Relaxed point defects in CuZr4S8 (F-43m)

Each is one defect in a periodic cell, named by the atoms that it adds and removes. Nearby atoms may have rearranged, and its site needn't be the most stable one. Unless it was free, the lattice is the bulk crystal's, which may come from another functional.

One S vacancy (Cu4S31Zr16), relaxed in r2SCAN:
51
Lattice="0 10.4201 0 -10.4201 0 0 0 0 10.4201" pbc="T T T"
Cu -10.415 0.005 0.005
S -3.892 6.528 1.089
Zr -1.24 6.501 1.206
Zr -3.919 9.18 1.206
S -9.097 1.323 1.323
Zr -6.5 1.259 1.259
S -3.961 1.29 1.29
Zr -9.161 3.92 1.259
S -6.541 3.879 1.328
S -1.29 3.95 1.252
S -9.13 6.459 1.29
S -6.47 9.13 1.252
S -1.325 9.095 1.306
Zr -3.928 6.492 3.493
S -1.418 6.509 3.849
S -3.911 9.002 3.849
Zr -9.161 1.259 3.92
S -6.541 1.328 3.879
S -9.092 3.879 3.879
Zr -6.5 3.92 3.92
Zr -1.292 9.129 3.903
S -1.29 1.252 3.95
S -3.93 4.002 4.002
S -6.418 6.49 4.002
S -9.168 9.13 3.95
Cu -0.121 5.139 5.139
Cu -5.281 10.299 5.139
S -3.892 1.089 6.528
Zr -1.24 1.206 6.501
S -9.13 1.29 6.459
Zr -3.928 3.493 6.492
S -1.418 3.849 6.509
S -6.418 4.002 6.49
S -9.331 6.528 6.528
Zr -6.927 6.492 6.492
S -6.572 9.002 6.509
S -1.326 9.094 6.451
Zr -9.214 9.18 6.501
S -3.911 3.849 9.002
S -6.572 6.509 9.002
S -6.47 1.252 9.13
S -1.325 1.306 9.095
Zr -1.292 3.903 9.129
S -9.168 3.95 9.13
S -1.326 6.451 9.094
S -9.114 9.095 9.095
Zr -6.517 9.129 9.129
S -3.969 9.094 9.094
Zr -3.919 1.206 9.18
Zr -9.214 6.501 9.18
Cu -5.281 5.139 10.299
